Relaxed surfaces of BiAlSe3 (Ama2)

Miller indices refer to the conventional cell with roughly a = 4.1 Å, b = 24.5 Å, c = 6.6 Å. A slab's termination, or an adsorbate's site, needn't be the most stable one. Unless it was free, the lattice is the bulk crystal's, which may come from another functional.

A (010) slab (2 Al, 2 Bi and 6 Se atoms), relaxed in r2SCAN+rVV10:
10
Lattice="4.0159 0 0 0 6.5258 0 0 0 22.4806" pbc="T T F"
Se 1.004 1.888 7.207
Se 3.012 5.154 7.747
Al 3.012 2.864 8.27
Bi 1.004 6.514 9.298
Se 3.012 1.854 10.429
Se 1.004 5.117 12.052
Bi 3.012 3.252 13.183
Al 1.004 6.127 14.21
Se 1.004 1.891 14.734
Se 3.012 5.151 15.273
